Relaxed crystal structures

Dy4N2Se3 (C2/m), relaxed in r2SCAN:
{"group": "C2/m", "cell": {"a": 13.283, "b": 3.912, "c": 10.222, "beta": 129.43}, "sites": [["Dy", "4i", 0.2425, 0, 0.3597], ["Dy", "4i", 0.443, 0, 0.1531], ["N", "4i", 0.3523, 0, 0.6372], ["Se", "2a", 0, 0, 0], ["Se", "4i", 0.1665, 0, 0.7724]]}

CsNbN2 (Fd-3m), relaxed in r2SCAN:
{"group": "Fd-3m", "origin": 2, "cell": {"a": 8.897}, "sites": [["Nb", "8a", 0.125, 0.125, 0.125], ["Cs", "8b", 0.375, 0.375, 0.375], ["N", "16c", 0, 0, 0]]}

Cs3(N3)Se (P-421m), relaxed in r2SCAN:
{"group": "P-42_1m", "cell": {"a": 6.169, "c": 12.66}, "sites": [["Cs", "2a", 0, 0, 0], ["Cs", "4d", 0, 0, 0.3304], ["Se", "2c", 0, 0.5, 0.1618], ["N", "2c", 0, 0.5, 0.5057], ["N", "4e", 0.1348, 0.6348, 0.5059]]}

ZnGeN2 (P-4m2), relaxed in r2SCAN:
{"group": "P-4m2", "cell": {"a": 3.116, "c": 4.667}, "sites": [["Zn", "1a", 0, 0, 0], ["Ge", "1c", 0.5, 0.5, 0.5], ["N", "2g", 0, 0.5, 0.2737]]}

ZnGeN2 (P-42c), relaxed in r2SCAN:
{"group": "P-42c", "cell": {"a": 4.546, "c": 8.783}, "sites": [["Zn", "2e", 0, 0, 0], ["Zn", "2b", 0.5, 0, 0.25], ["Ge", "2f", 0.5, 0.5, 0], ["Ge", "2d", 0, 0.5, 0.25], ["N", "8n", 0.246, 0.2773, 0.1242]]}
